Relaxed surfaces of Ba3Y2O6 (I4/mmm)

Miller indices refer to the conventional cell with roughly a = 4.4 Å, c = 21.8 Å. A slab's termination, or an adsorbate's site, needn't be the most stable one. Unless it was free, the lattice is the bulk crystal's, which may come from another functional.

A (101) slab (6 Ba, 12 O and 4 Y atoms), relaxed in r2SCAN:
22
Lattice="4.374 0 0 -2.187 10.9579 0 0 0 23.6641" pbc="T T F"
O 0 2.208 7.863
Y 2.187 2.662 8.099
O 2.187 4.568 8.996
Ba 2.187 7.137 9.196
O 0 8.848 9.312
Ba 2.187 10.942 9.552
O 2.187 1.498 9.889
Ba 0 3.953 10.513
O 0 6.394 11.175
Y 0 8.481 11.484
O 2.187 8.881 11.575
O 0 1.204 12.089
Y 2.187 1.604 12.18
O 2.187 3.691 12.489
Ba 2.187 6.132 13.151
O 0 8.587 13.775
Ba 2.187 10.1 14.112
O 2.187 1.237 14.352
Ba 0 2.948 14.468
O 0 5.517 14.668
Y 0 7.423 15.565
O 2.187 7.876 15.801

A (101) slab with F added as an adsorbate (12 Ba, 1 F, 24 O and 8 Y atoms, net moment 1 μB), relaxed in r2SCAN with the first 26 atoms held:
45
Lattice="8.748 0 0 -2.187 10.9579 0 0 0 23.6641" pbc="T T F"
O 0 2.208 6.613
O 4.374 2.208 6.613
Y 2.187 2.662 6.849
Y 6.561 2.662 6.849
O 2.187 4.568 7.746
O 6.561 4.568 7.746
Ba 2.187 7.137 7.946
Ba 6.561 7.137 7.946
O 0 8.848 8.062
O 4.374 8.848 8.062
Ba 2.187 10.942 8.302
Ba 6.561 10.942 8.302
O 2.187 1.498 8.639
O 6.561 1.498 8.639
Ba 0 3.953 9.263
Ba 4.374 3.953 9.263
O 0 6.394 9.925
O 4.374 6.394 9.925
Y 0 8.481 10.234
Y 4.374 8.481 10.234
O 2.187 8.881 10.325
O 6.561 8.881 10.325
O 0 1.204 10.839
O 4.374 1.204 10.839
Y 2.187 1.604 10.93
Y 6.561 1.604 10.93
O 6.554 3.686 11.139
O 2.19 3.648 11.467
Ba 6.57 6.099 11.888
Ba 2.177 6.166 11.95
O 0 8.478 12.513
O 4.373 8.554 12.516
O 2.184 0.803 12.936
Ba 2.155 10.071 12.867
Ba 6.591 10.063 12.862
O 6.561 1.025 13.084
Ba 0.209 3.046 13.438
Ba 4.18 3.071 13.417
O -0.048 5.528 13.407
O 4.419 5.561 13.384
Y 4.385 7.428 14.333
Y -0.013 7.398 14.351
O 2.185 7.854 14.516
O 6.562 7.895 14.573
F 2.2 3.343 14.855

A (101) slab with F added as an adsorbate (12 Ba, 1 F, 24 O and 8 Y atoms, net moment 1 μB), relaxed in r2SCAN with the first 26 atoms held:
45
Lattice="8.748 0 0 -2.187 10.9579 0 0 0 23.6641" pbc="T T F"
O 0 2.208 6.613
O 4.374 2.208 6.613
Y 2.187 2.662 6.849
Y 6.561 2.662 6.849
O 2.187 4.568 7.746
O 6.561 4.568 7.746
Ba 2.187 7.137 7.946
Ba 6.561 7.137 7.946
O 0 8.848 8.062
O 4.374 8.848 8.062
Ba 2.187 10.942 8.302
Ba 6.561 10.942 8.302
O 2.187 1.498 8.639
O 6.561 1.498 8.639
Ba 0 3.953 9.263
Ba 4.374 3.953 9.263
O 0 6.394 9.925
O 4.374 6.394 9.925
Y 0 8.481 10.234
Y 4.374 8.481 10.234
O 2.187 8.881 10.325
O 6.561 8.881 10.325
O 0 1.204 10.839
O 4.374 1.204 10.839
Y 2.187 1.604 10.93
Y 6.561 1.604 10.93
O 2.153 3.685 11.228
O 6.594 3.682 11.219
Ba 2.119 6.147 11.917
Ba 6.625 6.147 11.918
O 0.002 8.416 12.457
O 4.374 8.621 12.554
Ba 2.067 10.058 13.03
Ba 6.684 10.071 13.034
O 2.195 1.253 13.081
O 6.557 1.3 13.141
Ba -0.005 3.004 13.234
Ba 4.371 2.963 13.221
O 4.371 5.455 13.343
O -0.001 5.486 13.466
Y 4.374 7.331 14.271
Y 0 7.497 14.407
O 2.232 7.692 14.446
O 6.516 7.685 14.442
F -0.011 9.649 14.941

A (101) slab with F added as an adsorbate (12 Ba, 1 F, 24 O and 8 Y atoms, net moment 1 μB), relaxed in r2SCAN with the first 26 atoms held:
45
Lattice="8.748 0 0 -2.187 10.9579 0 0 0 23.6641" pbc="T T F"
O 0 2.208 6.613
O 4.374 2.208 6.613
Y 2.187 2.662 6.849
Y 6.561 2.662 6.849
O 2.187 4.568 7.746
O 6.561 4.568 7.746
Ba 2.187 7.137 7.946
Ba 6.561 7.137 7.946
O 0 8.848 8.062
O 4.374 8.848 8.062
Ba 2.187 10.942 8.302
Ba 6.561 10.942 8.302
O 2.187 1.498 8.639
O 6.561 1.498 8.639
Ba 0 3.953 9.263
Ba 4.374 3.953 9.263
O 0 6.394 9.925
O 4.374 6.394 9.925
Y 0 8.481 10.234
Y 4.374 8.481 10.234
O 2.187 8.881 10.325
O 6.561 8.881 10.325
O 0 1.204 10.839
O 4.374 1.204 10.839
Y 2.187 1.604 10.93
Y 6.561 1.604 10.93
O 6.488 3.68 11.245
O 2.214 3.674 11.287
Ba 6.571 6.127 11.893
Ba 2.085 6.153 11.914
O 4.358 8.674 12.503
O 0.09 8.491 12.575
Ba 2.174 10.214 12.847
Ba 6.575 10.103 12.884
O 2.2 1.128 13.07
O 6.569 1.205 13.097
Ba 4.365 3.021 13.186
Ba -0.011 2.908 13.293
O -0.086 5.402 13.387
O 4.338 5.553 13.361
Y 4.352 7.439 14.236
O 2.054 7.823 14.221
O 6.475 7.807 14.354
Y -0.135 7.186 14.564
F 0.112 6.691 16.553

A (101) slab with F added as an adsorbate (12 Ba, 1 F, 24 O and 8 Y atoms, net moment 1 μB), relaxed in r2SCAN with the first 26 atoms held:
45
Lattice="8.748 0 0 -2.187 10.9579 0 0 0 23.6641" pbc="T T F"
O 0 2.208 6.613
O 4.374 2.208 6.613
Y 2.187 2.662 6.849
Y 6.561 2.662 6.849
O 2.187 4.568 7.746
O 6.561 4.568 7.746
Ba 2.187 7.137 7.946
Ba 6.561 7.137 7.946
O 0 8.848 8.062
O 4.374 8.848 8.062
Ba 2.187 10.942 8.302
Ba 6.561 10.942 8.302
O 2.187 1.498 8.639
O 6.561 1.498 8.639
Ba 0 3.953 9.263
Ba 4.374 3.953 9.263
O 0 6.394 9.925
O 4.374 6.394 9.925
Y 0 8.481 10.234
Y 4.374 8.481 10.234
O 2.187 8.881 10.325
O 6.561 8.881 10.325
O 0 1.204 10.839
O 4.374 1.204 10.839
Y 2.187 1.604 10.93
Y 6.561 1.604 10.93
O 2.036 3.676 11.178
O 6.713 3.66 11.268
Ba 6.583 6.144 11.808
Ba 2.163 6.154 11.795
O 4.371 8.503 12.532
O -0.007 8.585 12.534
O 4.363 5.463 12.91
Ba 2.265 10.005 12.925
Ba 6.464 9.956 12.92
O 6.547 1.084 13.088
O 2.252 1.341 13.153
Ba 0.018 2.999 13.17
O 0.009 5.477 13.339
Ba 4.346 3.119 13.522
Y 0 7.327 14.289
Y 4.369 7.001 14.393
O 2.206 7.687 14.446
O 6.534 7.672 14.44
F 4.366 5.1 15.54

A (101) slab (12 Ba, 24 O and 8 Y atoms), relaxed in r2SCAN with the first 26 atoms held:
44
Lattice="8.748 0 0 -2.187 10.9579 0 0 0 23.6641" pbc="T T F"
O 0 2.208 6.613
O 4.374 2.208 6.613
Y 2.187 2.662 6.849
Y 6.561 2.662 6.849
O 2.187 4.568 7.746
O 6.561 4.568 7.746
Ba 2.187 7.137 7.946
Ba 6.561 7.137 7.946
O 0 8.848 8.062
O 4.374 8.848 8.062
Ba 2.187 10.942 8.302
Ba 6.561 10.942 8.302
O 2.187 1.498 8.639
O 6.561 1.498 8.639
Ba 0 3.953 9.263
Ba 4.374 3.953 9.263
O 0 6.394 9.925
O 4.374 6.394 9.925
Y 0 8.481 10.234
Y 4.374 8.481 10.234
O 2.187 8.881 10.325
O 6.561 8.881 10.325
O 0 1.204 10.839
O 4.374 1.204 10.839
Y 2.187 1.604 10.93
Y 6.561 1.604 10.93
O 2.195 3.691 11.234
O 6.572 3.691 11.235
Ba 2.188 6.131 11.897
Ba 6.56 6.131 11.896
O 0.002 8.59 12.522
O 4.377 8.583 12.521
Ba 2.188 10.101 12.865
Ba 6.564 10.101 12.866
O 2.181 1.233 13.099
O 6.554 1.242 13.102
Ba -0.008 2.944 13.218
Ba 4.37 2.939 13.224
O 0 5.516 13.409
O 4.374 5.509 13.41
Y 0 7.421 14.307
Y 4.376 7.417 14.307
O 2.189 7.871 14.542
O 6.561 7.869 14.545

A (101) slab (12 Ba, 24 O and 8 Y atoms), relaxed in HSE06+D4 with the first 26 atoms held:
44
Lattice="8.748 0 0 -2.187 10.9579 0 0 0 23.6641" pbc="T T F"
O 0 2.208 6.613
O 4.374 2.208 6.613
Y 2.187 2.662 6.849
Y 6.561 2.662 6.849
O 2.187 4.568 7.746
O 6.561 4.568 7.746
Ba 2.187 7.137 7.946
Ba 6.561 7.137 7.946
O 0 8.848 8.062
O 4.374 8.848 8.062
Ba 2.187 10.942 8.302
Ba 6.561 10.942 8.302
O 2.187 1.498 8.639
O 6.561 1.498 8.639
Ba 0 3.953 9.263
Ba 4.374 3.953 9.263
O 0 6.394 9.925
O 4.374 6.394 9.925
Y 0 8.481 10.234
Y 4.374 8.481 10.234
O 2.187 8.881 10.325
O 6.561 8.881 10.325
O 0 1.204 10.839
O 4.374 1.204 10.839
Y 2.187 1.604 10.93
Y 6.561 1.604 10.93
O 2.193 3.687 11.189
O 6.567 3.687 11.189
Ba 2.188 6.088 11.854
Ba 6.562 6.088 11.854
O 0 8.652 12.498
O 4.374 8.652 12.498
Ba 2.187 10.095 12.821
Ba 6.561 10.095 12.821
O 2.187 1.303 13.094
O 6.561 1.303 13.094
Ba 0 2.951 13.191
Ba 4.374 2.951 13.191
O 0.001 5.531 13.353
O 4.375 5.531 13.353
Y 0 7.43 14.237
Y 4.374 7.43 14.237
O 2.187 7.859 14.477
O 6.561 7.859 14.477
